Relaxed crystal structures

NdFeB4 (Pbam), relaxed in r2SCAN:
{"group": "Pbam", "cell": {"a": 6.014, "b": 11.654, "c": 3.539}, "sites": [["Nd", "4g", 0.1253, 0.1507, 0], ["Fe", "4g", 0.1253, 0.418, 0], ["B", "4h", 0.2757, 0.3188, 0.5], ["B", "4h", 0.3573, 0.4666, 0.5], ["B", "4h", 0.3889, 0.0454, 0.5], ["B", "4h", 0.4782, 0.1874, 0.5]]}

Y2FeB6 (Pbam), relaxed in r2SCAN:
{"group": "Pbam", "cell": {"a": 9.106, "b": 11.454, "c": 3.554}, "sites": [["Y", "4g", 0.8249, 0.0857, 0], ["Y", "4g", 0.4434, 0.1288, 0], ["Fe", "4g", 0.1386, 0.1791, 0], ["B", "4h", 0.0545, 0.0685, 0.5], ["B", "4h", 0.2454, 0.0815, 0.5], ["B", "4h", 0.289, 0.2328, 0.5], ["B", "4h", 0.1333, 0.3133, 0.5], ["B", "4h", 0.4872, 0.2881, 0.5], ["B", "4h", 0.1128, 0.4689, 0.5]]}

ThFeB4 (Pbam), relaxed in r2SCAN:
{"group": "Pbam", "cell": {"a": 6.026, "b": 11.667, "c": 3.652}, "sites": [["Th", "4g", 0.1252, 0.1503, 0], ["Fe", "4g", 0.1254, 0.4169, 0], ["B", "4h", 0.2769, 0.318, 0.5], ["B", "4h", 0.3573, 0.4668, 0.5], ["B", "4h", 0.3893, 0.0453, 0.5], ["B", "4h", 0.4752, 0.1886, 0.5]]}

LaFeB4 (Pbam), relaxed in r2SCAN:
{"group": "Pbam", "cell": {"a": 6.096, "b": 11.823, "c": 3.622}, "sites": [["La", "4g", 0.1241, 0.1508, 0], ["Fe", "4g", 0.1228, 0.4189, 0], ["B", "4h", 0.2719, 0.321, 0.5], ["B", "4h", 0.3531, 0.4665, 0.5], ["B", "4h", 0.3897, 0.0451, 0.5], ["B", "4h", 0.4788, 0.1854, 0.5]]}
